Relaxed structures from a DFT study of a Si dangling bond (backed by three O) near the interface of SiO2 on Si(001) under 1.5% biaxial tension

They can include metastable forms and reference structures, such as a clean host or a free molecule. Learned potentials proposed many of the starting structures, and made any amorphous part.

A periodic cell (H5O69Si133, charge -1), relaxed in r2SCAN:
207
Lattice="11.0519 0 0 0 11.0519 0 0.5807 0.1501 29.684" pbc="T T T"
O 2.863 8.282 0.203
O 8.445 2.726 0.268
Si 3.983 9.427 0.642
Si 1.315 1.257 0.7
Si 4.461 4.185 0.657
Si 1.714 7.185 0.696
Si 9.313 9.243 0.709
Si 7.355 1.587 0.77
Si 9.589 3.79 0.821
Si 7.603 7.495 0.755
Si 2.901 5.499 1.904
Si 8.477 5.59 1.931
Si 5.687 8.322 1.921
Si 2.871 0.01 1.968
Si 5.768 2.815 2.043
Si 0.102 8.339 1.974
Si 0.069 2.632 2.149
Si 8.436 11.001 2.061
Si 4.299 1.398 3.297
Si 1.52 4.128 3.303
Si 4.327 6.871 3.268
Si 9.871 6.883 3.346
Si 1.483 9.706 3.345
Si 7.106 4.228 3.364
Si 6.965 9.706 3.372
Si 9.789 1.276 3.481
Si 2.913 8.275 4.609
Si 8.416 8.283 4.646
Si 5.632 0.036 4.713
Si 2.911 2.767 4.656
Si 8.434 2.774 4.706
Si 0.177 5.506 4.693
Si 5.675 5.546 4.695
Si 0.15 11.012 4.783
Si 1.534 1.392 6.042
Si 7.033 1.411 6.045
Si 9.838 4.132 6.041
Si 4.288 4.151 6.019
Si 1.556 6.906 6.01
Si 7.054 6.925 6.036
Si 4.256 9.665 6.011
Si 9.785 9.633 6.055
Si 0.153 2.757 7.394
Si 5.66 2.784 7.377
Si 2.919 5.532 7.375
Si 8.44 5.521 7.358
Si 0.144 8.261 7.36
Si 5.657 8.308 7.367
Si 2.894 11.047 7.369
Si 8.419 11.059 7.376
Si 4.275 1.393 8.694
Si 9.806 1.379 8.739
Si 1.539 4.141 8.723
Si 7.059 4.154 8.718
Si 4.294 6.921 8.733
Si 9.826 6.884 8.708
Si 1.505 9.663 8.707
Si 7.025 9.693 8.724
Si 8.423 8.273 10.012
Si 5.635 11.095 10.049
Si 2.926 2.764 10.062
Si 8.421 2.773 10.08
Si 5.691 5.535 10.064
Si 11.201 5.506 10.052
Si 2.89 8.308 10.063
Si 11.192 11.035 10.066
Si 1.549 1.369 11.392
Si 6.987 1.421 11.419
Si 4.319 4.149 11.412
Si 9.825 4.15 11.421
Si 1.53 6.879 11.392
Si 7.072 6.917 11.41
Si 9.779 9.635 11.369
Si 4.254 9.733 11.399
Si 11.232 2.747 12.708
Si 2.958 5.534 12.74
Si 11.139 8.215 12.694
Si 5.661 8.345 12.668
Si 8.346 11.009 12.657
Si 5.655 2.817 12.847
Si 8.452 5.537 12.785
Si 2.897 11.087 12.817
Si 9.751 1.333 13.897
Si 4.34 6.997 14.044
Si 1.458 9.578 13.991
Si 1.589 4.121 14.057
Si 6.99 9.674 14.082
Si 4.272 1.44 14.235
Si 7.078 4.223 14.197
Si 9.818 6.897 14.175
Si 11.042 10.921 15.21
Si 8.523 2.714 15.352
Si 11.278 5.464 15.417
Si 2.862 8.288 15.367
Si 5.834 5.846 15.483
Si 8.382 8.326 15.453
Si 5.677 11.069 15.505
Si 3.089 3.037 15.585
O 1.056 0.902 15.916
Si 10.276 3.696 16.595
Si 7.395 1.171 16.732
Si 4.266 4.712 16.692
Si 1.815 6.646 16.719
Si 4.097 9.753 16.707
Si 9.523 9.914 16.701
Si 0.83 2.046 17.041
O 2.348 2.645 17.053
Si 7.019 7.245 17.05
O 8.474 11.078 17.24
O 3.048 5.689 17.253
H 3.193 10.682 17.447
O 5.089 4.059 17.943
O 6.869 2.06 18.003
H 9.874 4.072 17.967
O 1.04 7.292 18.003
O 10.127 9.114 18.002
Si 5.505 8.669 18.187
O 11.368 1.257 18.355
Si 6.413 3.472 18.659
O 7.645 4.543 18.657
O 9.663 6.555 18.726
Si 10.735 7.788 18.728
Si 8.088 6.109 18.912
O 6.107 9.973 19.013
O 4.948 7.638 19.348
Si 11.125 1.251 19.951
O 5.963 3.167 20.164
O 11.152 8.26 20.215
O 9.532 1.213 20.313
O 4.828 0.799 20.544
O 0.768 2.598 20.487
O 7.829 6.365 20.508
Si 5.8 10.56 20.502
O 0.704 10.911 20.514
O 3.369 2.942 20.776
Si 4.846 2.357 21.006
Si 4.72 7.801 20.955
O 1.756 5.011 21.101
O 7.209 11.051 21.099
O 3.191 7.357 21.249
Si 11.087 9.575 21.164
Si 1.905 3.388 21.325
O 5.066 9.354 21.32
Si 8.759 0.272 21.404
O 9.516 9.894 21.433
O 5.688 6.848 21.825
Si 2.44 6.152 22.042
Si 7.162 6.201 21.988
O 7.076 4.64 22.447
O 5.341 2.554 22.534
O 0.792 9.262 22.533
O 8.86 1.006 22.827
O 1.643 2.931 22.846
O 3.577 5.33 22.853
O 1.386 6.777 23.082
O 7.961 7.031 23.127
Si 6.308 3.545 23.385
H 2.08 3.377 23.58
Si 0.758 8.146 23.707
O 10.277 7.807 24.076
O 7.315 2.594 24.224
Si 8.214 1.238 24.284
O 5.4 4.385 24.428
Si 4.006 5.199 24.399
Si 8.808 7.331 24.487
O 7.33 10.968 24.676
O 1.575 8.737 24.94
O 2.799 4.307 25.037
O 4.166 6.658 25.045
O 9.459 1.493 25.283
O 8.897 5.933 25.323
O 8.142 8.529 25.375
O 5.603 8.904 25.45
Si 7.02 9.682 25.646
O 0.792 2.764 25.872
Si 4.646 7.765 26.146
Si 2.074 3.643 26.327
Si 10.362 2.275 26.375
Si 1.674 8.569 26.618
O 9.554 3.658 26.717
Si 9.129 5.232 26.769
O 3.377 8.501 26.79
O 3.185 2.707 27.037
O 5.401 4.178 27.14
O 7.012 10.345 27.138
O 5.547 6.879 27.208
O 1.22 10.131 27.179
O 1.65 4.863 27.285
O 5.418 1.463 27.487
O 10.301 6.066 27.538
O 10.608 1.194 27.569
O 7.724 5.35 27.561
Si 4.637 2.863 27.727
Si 6.136 5.487 27.793
Si 6.227 0.236 28.197
Si 11.294 10.892 28.207
Si 0.61 5.582 28.288
O 10.154 9.884 28.829
H 7.87 7.398 29.012
O 5.201 10.334 29.018
O 7.311 0.946 29.166
O 1.431 6.67 29.156
O 4.468 3.184 29.311
O 11.132 4.406 29.28
H 2.444 2.327 29.387
O 5.863 5.418 29.402
O 1.017 0.295 29.566

A periodic cell (H5O69Si133, net moment 1 μB), relaxed in r2SCAN:
207
Lattice="11.0519 0 0 0 11.0519 0 0.5807 0.1501 29.684" pbc="T T T"
O 2.855 8.319 0.158
O 8.449 2.744 0.255
Si 4.46 4.182 0.642
Si 1.695 7.217 0.605
Si 3.982 9.45 0.626
Si 1.316 1.284 0.703
Si 9.293 9.248 0.72
Si 7.357 1.603 0.763
Si 9.566 3.819 0.844
Si 7.584 7.503 0.753
Si 2.872 5.509 1.841
Si 8.447 5.603 1.946
Si 0.095 8.334 1.946
Si 5.671 8.334 1.912
Si 2.868 0.024 1.961
Si 5.761 2.819 2.037
Si 0.054 2.647 2.147
Si 8.424 11.014 2.06
Si 4.298 6.875 3.236
Si 4.294 1.405 3.294
Si 1.513 4.146 3.283
Si 9.864 6.891 3.339
Si 1.474 9.707 3.324
Si 7.085 4.231 3.369
Si 6.952 9.714 3.366
Si 9.78 1.284 3.478
Si 2.902 2.78 4.643
Si 2.9 8.279 4.596
Si 8.408 8.292 4.64
Si 5.623 0.041 4.713
Si 8.423 2.78 4.706
Si 0.169 5.513 4.685
Si 5.645 5.554 4.681
Si 0.143 11.012 4.771
Si 1.527 1.397 6.028
Si 7.024 1.414 6.045
Si 9.83 4.138 6.035
Si 4.274 4.157 6.015
Si 1.546 6.912 6.005
Si 7.038 6.929 6.021
Si 4.245 9.666 6.002
Si 9.777 9.639 6.051
Si 0.145 2.759 7.389
Si 5.65 2.789 7.376
Si 2.907 5.538 7.375
Si 8.427 5.526 7.351
Si 5.647 8.31 7.362
Si 11.187 8.266 7.359
Si 2.885 11.052 7.363
Si 8.411 11.063 7.377
Si 4.266 1.395 8.693
Si 9.8 1.381 8.739
Si 1.53 4.142 8.721
Si 7.05 4.158 8.717
Si 4.286 6.923 8.732
Si 9.814 6.887 8.704
Si 1.498 9.668 8.706
Si 7.017 9.693 8.721
Si 8.414 8.274 10.017
Si 2.918 2.766 10.066
Si 8.415 2.775 10.083
Si 5.683 5.537 10.069
Si 11.19 5.507 10.053
Si 2.884 8.31 10.067
Si 11.185 11.038 10.072
Si 5.627 11.095 10.051
Si 1.543 1.371 11.4
Si 6.982 1.419 11.421
Si 4.312 4.15 11.417
Si 9.819 4.15 11.429
Si 1.522 6.879 11.394
Si 7.066 6.916 11.417
Si 9.773 9.635 11.374
Si 4.25 9.732 11.406
Si 11.225 2.747 12.721
Si 2.949 5.534 12.749
Si 11.132 8.211 12.704
Si 5.657 8.344 12.681
Si 8.341 11.008 12.666
Si 8.446 5.536 12.796
Si 2.891 11.086 12.827
Si 5.651 2.815 12.853
Si 9.746 1.329 13.91
Si 1.452 9.574 14
Si 1.583 4.12 14.072
Si 4.334 6.994 14.053
Si 6.99 9.671 14.094
Si 4.271 1.438 14.242
Si 7.075 4.216 14.206
Si 9.815 6.892 14.19
Si 11.039 10.915 15.225
Si 8.521 2.71 15.369
Si 11.273 5.458 15.439
Si 2.855 8.284 15.378
Si 5.829 5.839 15.49
Si 8.384 8.325 15.469
Si 5.676 11.068 15.513
Si 3.087 3.034 15.597
O 1.058 0.9 15.917
Si 10.276 3.682 16.619
Si 7.393 1.166 16.746
Si 4.261 4.71 16.705
Si 1.81 6.645 16.739
Si 4.092 9.754 16.709
Si 9.526 9.91 16.727
Si 0.837 2.03 17.056
O 2.351 2.637 17.064
Si 7.016 7.234 17.053
O 3.044 5.686 17.267
O 8.472 11.074 17.257
H 3.192 10.679 17.458
O 6.863 2.052 18.017
O 5.086 4.058 17.956
H 9.871 4.058 17.99
O 1.042 7.293 18.027
O 10.128 9.117 18.037
Si 5.495 8.656 18.179
O 11.4 1.218 18.369
Si 6.408 3.466 18.67
O 7.642 4.535 18.672
O 9.663 6.553 18.745
Si 10.737 7.786 18.754
Si 8.087 6.103 18.913
O 6.109 9.945 19.02
O 4.908 7.627 19.329
Si 11.136 1.211 19.959
O 5.954 3.158 20.176
O 9.538 1.151 20.298
O 11.155 8.245 20.251
O 0.756 2.566 20.508
O 7.819 6.367 20.509
Si 5.806 10.524 20.51
O 4.85 0.774 20.561
O 0.727 10.888 20.556
O 3.363 2.9 20.794
Si 4.691 7.779 20.934
Si 4.85 2.332 21.015
O 1.752 4.975 21.103
O 7.224 10.982 21.118
O 3.161 7.343 21.248
Si 11.111 9.555 21.206
Si 1.9 3.351 21.334
O 5.052 9.323 21.321
Si 8.767 0.241 21.412
O 9.549 9.878 21.514
O 5.646 6.803 21.793
Si 2.438 6.118 22.031
Si 7.127 6.182 21.97
O 7.072 4.623 22.441
O 5.344 2.532 22.547
O 0.83 9.23 22.582
O 8.853 1.031 22.809
O 3.584 5.311 22.844
O 1.639 2.913 22.863
O 1.394 6.723 23.104
O 7.878 7.032 23.131
Si 6.31 3.532 23.384
H 2.081 3.373 23.584
Si 0.716 8.066 23.699
O 10.23 7.748 24.002
O 7.319 2.595 24.24
Si 8.227 1.248 24.272
O 5.404 4.376 24.43
Si 4.018 5.192 24.385
Si 8.764 7.304 24.459
O 7.362 10.965 24.673
O 2.8 4.337 25.047
O 4.193 6.662 25.024
O 1.424 8.544 25.064
O 9.484 1.499 25.263
O 8.867 5.907 25.292
O 8.161 8.515 25.377
O 5.632 8.905 25.438
Si 7.056 9.684 25.641
O 0.82 2.753 25.874
Si 4.714 7.739 26.121
Si 2.239 9.47 26.128
Si 2.101 3.635 26.328
Si 10.38 2.278 26.356
O 9.582 3.659 26.717
Si 9.153 5.233 26.739
O 3.412 8.488 26.757
O 3.228 2.696 27.005
O 5.456 4.171 27.13
O 7.038 10.332 27.137
O 5.575 6.869 27.205
O 1.201 10.064 27.245
O 1.677 4.827 27.323
O 10.373 6.082 27.427
O 10.625 1.18 27.541
O 5.453 1.457 27.454
O 7.774 5.367 27.576
Si 4.677 2.858 27.704
Si 6.18 5.476 27.797
Si 6.252 0.237 28.186
Si 11.273 10.905 28.239
Si 0.621 5.588 28.274
O 10.144 9.889 28.832
O 1.434 6.798 28.981
H 7.875 7.412 29.003
O 5.203 10.349 28.993
O 7.331 0.953 29.154
O 4.489 3.176 29.285
O 11.113 4.504 29.326
H 2.435 2.349 29.376
O 5.885 5.411 29.398
O 1.028 0.309 29.562

A periodic cell (H5O69Si133, charge +1), relaxed in r2SCAN:
207
Lattice="11.0519 0 0 0 11.0519 0 0.5807 0.1501 29.684" pbc="T T T"
O 2.843 8.347 0.118
O 8.467 2.756 0.235
Si 4.461 4.179 0.645
Si 1.694 7.233 0.577
Si 3.984 9.461 0.626
Si 1.333 1.305 0.717
Si 9.281 9.236 0.739
Si 7.369 1.621 0.757
Si 7.572 7.5 0.757
Si 9.563 3.843 0.854
Si 2.862 5.511 1.819
Si 0.093 8.325 1.942
Si 5.662 8.338 1.912
Si 2.874 0.03 1.966
Si 5.766 2.823 2.037
Si 8.434 5.607 1.961
Si 0.05 2.658 2.146
Si 8.422 11.023 2.055
Si 4.287 6.878 3.229
Si 4.3 1.41 3.297
Si 1.511 4.153 3.279
Si 9.86 6.89 3.344
Si 1.473 9.706 3.319
Si 7.078 4.234 3.378
Si 6.949 9.72 3.362
Si 9.78 1.288 3.475
Si 2.903 2.787 4.64
Si 2.896 8.28 4.595
Si 8.406 8.298 4.639
Si 5.624 0.044 4.715
Si 8.421 2.781 4.709
Si 0.168 5.516 4.688
Si 5.634 5.558 4.681
Si 0.141 11.014 4.767
Si 1.526 1.4 6.023
Si 7.024 1.416 6.048
Si 9.828 4.139 6.036
Si 4.27 4.161 6.018
Si 1.543 6.916 6.007
Si 7.034 6.933 6.016
Si 4.243 9.668 6.001
Si 9.775 9.643 6.05
Si 8.423 5.529 7.348
Si 0.144 2.759 7.388
Si 5.648 2.792 7.377
Si 2.904 5.541 7.378
Si 5.645 8.313 7.362
Si 11.184 8.27 7.359
Si 2.883 11.055 7.36
Si 8.411 11.065 7.38
Si 4.264 1.397 8.692
Si 9.8 1.384 8.74
Si 1.527 4.143 8.721
Si 7.049 4.161 8.717
Si 4.285 6.926 8.733
Si 9.811 6.889 8.702
Si 1.496 9.671 8.705
Si 7.015 9.695 8.721
Si 8.412 8.276 10.017
Si 2.916 2.767 10.066
Si 8.414 2.778 10.083
Si 5.681 5.54 10.07
Si 11.187 5.508 10.052
Si 2.883 8.313 10.067
Si 11.184 11.04 10.073
Si 5.626 11.097 10.05
Si 1.542 1.373 11.402
Si 6.981 1.421 11.42
Si 4.311 4.151 11.417
Si 9.818 4.152 11.429
Si 1.52 6.88 11.392
Si 7.064 6.918 11.418
Si 9.772 9.636 11.374
Si 4.249 9.735 11.407
Si 11.224 2.749 12.723
Si 2.947 5.536 12.748
Si 11.131 8.211 12.703
Si 5.657 8.346 12.682
Si 8.34 11.011 12.665
Si 8.445 5.537 12.797
Si 2.891 11.088 12.828
Si 5.651 2.816 12.852
Si 9.744 1.331 13.911
Si 1.451 9.574 13.998
Si 1.583 4.122 14.073
Si 4.331 6.996 14.052
Si 6.99 9.675 14.094
Si 4.271 1.44 14.243
Si 7.074 4.216 14.205
Si 9.816 6.892 14.191
Si 11.038 10.915 15.224
Si 8.519 2.711 15.371
Si 11.273 5.459 15.443
Si 2.852 8.284 15.378
Si 5.825 5.837 15.486
Si 8.388 8.33 15.468
Si 5.676 11.07 15.515
Si 3.088 3.036 15.597
O 1.06 0.899 15.914
Si 10.276 3.681 16.621
Si 7.393 1.166 16.749
Si 4.26 4.711 16.707
Si 1.812 6.646 16.742
Si 4.089 9.756 16.707
Si 9.527 9.913 16.731
Si 7.014 7.237 17.043
Si 0.84 2.03 17.051
O 2.353 2.636 17.066
O 3.045 5.689 17.275
O 8.473 11.076 17.265
H 3.194 10.677 17.467
O 6.863 2.05 18.025
O 5.084 4.06 17.962
H 9.876 4.053 17.996
O 1.046 7.294 18.037
O 10.131 9.124 18.049
Si 5.492 8.654 18.174
O 0.36 1.21 18.368
Si 6.409 3.467 18.667
O 7.643 4.537 18.675
O 9.663 6.556 18.751
Si 10.738 7.786 18.752
Si 8.085 6.107 18.894
O 6.104 9.941 19.026
O 4.908 7.627 19.335
Si 11.134 1.207 19.95
O 5.957 3.164 20.18
O 9.536 1.137 20.289
O 11.154 8.24 20.262
O 0.744 2.56 20.515
O 7.806 6.382 20.493
Si 5.801 10.525 20.51
O 4.85 0.778 20.577
O 0.729 10.89 20.571
O 3.361 2.901 20.797
Si 4.691 7.787 20.932
Si 4.851 2.339 21.013
O 1.747 4.97 21.099
O 7.219 10.972 21.128
Si 11.102 9.558 21.196
Si 1.894 3.342 21.327
O 3.157 7.349 21.258
O 5.042 9.329 21.331
Si 8.762 0.239 21.404
O 9.549 9.878 21.534
O 5.641 6.814 21.81
Si 7.125 6.191 21.948
Si 2.444 6.108 22.01
O 7.079 4.637 22.44
O 5.334 2.553 22.553
O 0.813 9.223 22.597
O 8.849 1.04 22.799
O 3.584 5.314 22.843
O 1.635 2.916 22.864
O 1.394 6.701 23.107
O 7.897 7.04 23.108
Si 6.314 3.547 23.376
H 2.088 3.381 23.573
Si 0.684 8.027 23.652
O 10.237 7.735 24.078
O 7.319 2.608 24.24
Si 8.224 1.261 24.257
O 5.419 4.405 24.431
Si 4.021 5.189 24.376
Si 8.738 7.292 24.457
O 7.362 10.976 24.672
O 4.16 6.674 25.031
O 2.805 4.351 25.054
O 1.444 8.524 25.05
O 9.487 1.502 25.25
O 8.831 5.894 25.288
O 8.132 8.507 25.369
O 5.611 8.932 25.454
Si 7.061 9.703 25.642
O 0.839 2.743 25.871
Si 4.778 7.705 26.102
Si 10.391 2.28 26.332
Si 2.116 3.63 26.329
Si 2.01 8.995 26.421
O 9.607 3.659 26.712
Si 9.164 5.229 26.729
O 3.445 8.478 26.788
O 3.248 2.69 26.99
O 5.484 4.161 27.122
O 7.053 10.331 27.139
O 5.615 6.851 27.187
O 1.688 4.817 27.332
O 1.222 10.052 27.253
O 5.461 1.447 27.438
O 10.406 6.095 27.366
O 10.642 1.157 27.504
O 7.806 5.355 27.596
Si 4.696 2.852 27.699
Si 6.211 5.451 27.808
Si 6.266 0.242 28.19
Si 0.63 5.609 28.26
Si 11.243 10.929 28.285
O 10.16 9.866 28.826
O 1.46 6.88 28.869
H 7.879 7.418 29
O 5.21 10.349 28.981
O 7.347 0.968 29.14
O 4.502 3.174 29.273
H 2.439 2.359 29.373
O 11.11 4.587 29.351
O 5.888 5.411 29.394
O 1.059 0.318 29.545

A periodic cell (H5O69Si133, net moment 1 μB), relaxed in r2SCAN:
207
Lattice="11.0519 0 0 0 11.0519 0 0.5807 0.1501 29.684" pbc="T T T"
O 2.85 8.299 0.175
O 8.45 2.728 0.258
Si 4.465 4.178 0.647
Si 3.981 9.434 0.632
Si 1.324 1.274 0.705
Si 1.705 7.193 0.654
Si 7.594 7.495 0.749
Si 9.308 9.237 0.712
Si 7.356 1.59 0.765
Si 9.575 3.797 0.84
Si 2.888 5.493 1.869
Si 8.46 5.592 1.938
Si 5.679 8.322 1.911
Si 2.873 0.013 1.965
Si 5.767 2.812 2.04
Si 0.099 8.328 1.963
Si 8.432 11.001 2.055
Si 0.061 2.632 2.152
Si 4.312 6.869 3.248
Si 4.299 1.398 3.295
Si 1.516 4.131 3.293
Si 9.865 6.881 3.344
Si 1.481 9.702 3.333
Si 7.095 4.225 3.366
Si 6.959 9.704 3.363
Si 9.783 1.272 3.479
Si 2.908 2.769 4.649
Si 2.908 8.273 4.601
Si 8.411 8.284 4.642
Si 5.63 0.034 4.711
Si 8.429 2.772 4.706
Si 0.173 5.506 4.689
Si 5.659 5.546 4.687
Si 0.147 11.006 4.777
Si 1.531 1.391 6.033
Si 7.029 1.409 6.044
Si 9.834 4.131 6.037
Si 4.281 4.151 6.016
Si 1.551 6.906 6.006
Si 7.045 6.923 6.026
Si 4.252 9.662 6.004
Si 9.781 9.632 6.052
Si 0.15 2.755 7.391
Si 5.655 2.783 7.376
Si 2.913 5.532 7.375
Si 8.433 5.52 7.353
Si 5.652 8.306 7.364
Si 11.192 8.261 7.36
Si 2.89 11.046 7.365
Si 8.416 11.058 7.377
Si 4.271 1.392 8.693
Si 9.804 1.378 8.738
Si 1.534 4.139 8.721
Si 7.054 4.154 8.717
Si 4.29 6.92 8.732
Si 9.819 6.883 8.704
Si 1.502 9.664 8.705
Si 7.021 9.69 8.722
Si 8.419 8.272 10.016
Si 2.922 2.763 10.065
Si 8.419 2.772 10.083
Si 5.687 5.534 10.068
Si 11.196 5.505 10.053
Si 2.888 8.307 10.066
Si 11.19 11.035 10.07
Si 5.632 11.093 10.05
Si 1.546 1.368 11.398
Si 6.985 1.418 11.42
Si 4.316 4.148 11.416
Si 9.823 4.149 11.426
Si 1.526 6.877 11.393
Si 7.069 6.915 11.414
Si 9.777 9.634 11.372
Si 4.253 9.731 11.404
Si 11.229 2.746 12.717
Si 2.954 5.533 12.746
Si 11.137 8.212 12.7
Si 5.66 8.343 12.677
Si 8.344 11.008 12.663
Si 8.45 5.535 12.793
Si 2.895 11.085 12.824
Si 5.654 2.814 12.852
Si 9.748 1.331 13.904
Si 4.338 6.995 14.05
Si 1.457 9.575 13.997
Si 1.587 4.12 14.066
Si 6.99 9.672 14.09
Si 4.273 1.437 14.241
Si 7.077 4.219 14.203
Si 9.818 6.894 14.183
Si 11.042 10.918 15.217
Si 8.521 2.712 15.363
Si 11.277 5.462 15.428
Si 2.86 8.285 15.375
Si 5.832 5.843 15.488
Si 8.385 8.326 15.46
Si 5.677 11.067 15.513
Si 3.09 3.035 15.592
O 1.06 0.902 15.912
Si 10.277 3.69 16.606
Si 7.394 1.167 16.742
Si 4.265 4.709 16.7
Si 1.816 6.644 16.73
Si 4.094 9.753 16.713
Si 9.526 9.913 16.713
Si 0.834 2.04 17.044
Si 7.019 7.242 17.05
O 2.35 2.641 17.059
O 8.475 11.075 17.25
O 3.048 5.686 17.262
H 3.192 10.681 17.455
O 6.867 2.053 18.014
O 5.088 4.056 17.95
H 9.877 4.063 17.979
O 1.044 7.29 18.015
O 10.13 9.115 18.017
Si 5.505 8.665 18.187
O 11.377 1.24 18.355
Si 6.413 3.468 18.664
O 7.646 4.539 18.66
O 9.665 6.551 18.731
Si 10.737 7.784 18.735
Si 8.088 6.106 18.905
O 6.109 9.966 19.019
O 4.945 7.634 19.349
Si 11.126 1.24 19.947
O 5.963 3.167 20.172
O 11.152 8.252 20.228
O 9.532 1.197 20.306
O 0.763 2.59 20.486
O 7.822 6.369 20.5
Si 5.801 10.554 20.506
O 0.709 10.907 20.526
O 4.832 0.795 20.553
O 3.367 2.934 20.783
Si 4.847 2.353 21.009
Si 4.718 7.8 20.952
O 1.755 5.003 21.095
O 7.211 11.036 21.11
Si 11.088 9.572 21.166
Si 1.901 3.378 21.32
O 3.187 7.358 21.252
O 5.062 9.35 21.325
Si 8.759 0.267 21.402
O 9.522 9.891 21.457
O 5.681 6.844 21.83
Si 2.444 6.141 22.027
Si 7.157 6.198 21.975
O 7.081 4.64 22.447
O 5.339 2.556 22.541
O 0.795 9.255 22.545
O 8.862 1.015 22.82
O 1.631 2.934 22.846
O 3.581 5.327 22.846
O 1.391 6.758 23.086
O 7.96 7.032 23.115
Si 6.312 3.546 23.381
H 2.079 3.381 23.572
Si 0.741 8.116 23.681
O 10.278 7.793 24.098
O 7.317 2.598 24.229
Si 8.219 1.246 24.275
O 5.409 4.394 24.428
Si 4.013 5.196 24.386
Si 8.795 7.319 24.475
O 7.343 10.97 24.676
O 1.557 8.688 24.949
O 2.802 4.323 25.039
O 4.161 6.662 25.041
O 9.469 1.499 25.275
O 8.888 5.922 25.31
O 8.14 8.519 25.372
O 5.607 8.911 25.451
Si 7.036 9.687 25.642
O 0.812 2.755 25.873
Si 4.693 7.743 26.131
Si 2.094 3.636 26.324
Si 10.376 2.276 26.361
Si 1.789 8.703 26.564
O 9.582 3.66 26.722
Si 9.15 5.233 26.755
O 3.406 8.486 26.791
O 3.214 2.702 27.018
O 5.443 4.168 27.132
O 7.029 10.332 27.139
O 5.572 6.866 27.199
O 1.234 10.123 27.194
O 1.669 4.848 27.298
O 10.623 1.181 27.548
O 5.438 1.452 27.464
O 10.354 6.077 27.477
O 7.763 5.358 27.574
Si 4.666 2.856 27.711
Si 6.169 5.474 27.795
Si 6.24 0.231 28.191
Si 11.289 10.905 28.227
Si 0.619 5.568 28.289
O 10.176 9.867 28.821
O 1.436 6.746 29.047
H 7.88 7.404 29
O 5.199 10.334 28.999
O 7.321 0.943 29.159
O 4.487 3.175 29.293
O 11.129 4.447 29.311
H 2.444 2.347 29.388
O 5.877 5.412 29.397
O 1.042 0.302 29.553
